Trigonal Fr4ZnAs2 from first principles

This crystal was modelled from Fr4ZnP2 (R-3m; itself a constructed crystal) by replacing P by As.

HSE06: hybrid DFT (our DFT code), gave the structure
r2SCAN: meta-GGA DFT (our DFT code), relaxed for itself
PET-MAD-S 1.6: machine-learned potential, relaxed for itself
SCAN: meta-GGA DFT (VASP), at the HSE06 geometry

Computing times, on virtual CPUs of a shared AMD EPYC server
Method | k-points | One run
HSE06 (our DFT code) | 5×5×5 | 1.8 min on 8 CPUs
r2SCAN (our DFT code) | 5×5×5 | 64 s on 1 CPU
SCAN (VASP) | 5×5×5 | not given
MN12-L (VASP) | 5×5×5 | not given
DSH (VASP) | 3×3×3 | not given
PET-MAD-S 1.6 | n/a | under 1 s on 1 CPU
One run is the wall time to compute the 7-atom cell from scratch, at fixed geometry with those k-points, plus any analysis of its bands, orbitals and charges, which differs between methods. One run of DSH (VASP) leaves out the run for its permittivity.

Property | Method and value
Band gap (eV) | HSE06 gives 0.75, r2SCAN gives 0.55, SCAN gives 0.46
Formation energy (eV/atom) | HSE06 gives −0.429, r2SCAN gives −0.532, PET-MAD-S 1.6 gives −0.500
Volume per atom (Å³) | HSE06 gives 48.70, r2SCAN gives 48.16, PET-MAD-S 1.6 gives 45.99
Bulk modulus (GPa) | PET-MAD-S 1.6 gives 16
Harmonic-mean electron mass (m_e) | r2SCAN gives 0.220, SCAN gives 0.215
Harmonic-mean hole mass (m_e) | r2SCAN gives 1.03, SCAN gives 1.05
Shear modulus (GPa) | PET-MAD-S 1.6 gives 4
Debye temperature from elasticity (K) | PET-MAD-S 1.6 gives 75

In HSE06 the gap is indirect. The hybrid DSH in the program VASP disagrees on the band gap, giving 1.33 eV. MN12-L typically makes a semiconductor's gap 0.8 eV too narrow. MN12-L in the program VASP disagrees on the band gap, giving 0.00 eV.

At 0 K, HSE06 finds no imaginary vibration at the zone centre.

Trigonal, R-3m (No. 166, hexagonal axes), with a = 6.414 Å, c = 28.708 Å
As 6c (0, 0, 0.0807)
Zn 3a (0, 0, 0)
Fr 6c (0, 0, 0.2091), 6c (0, 0, 0.3765)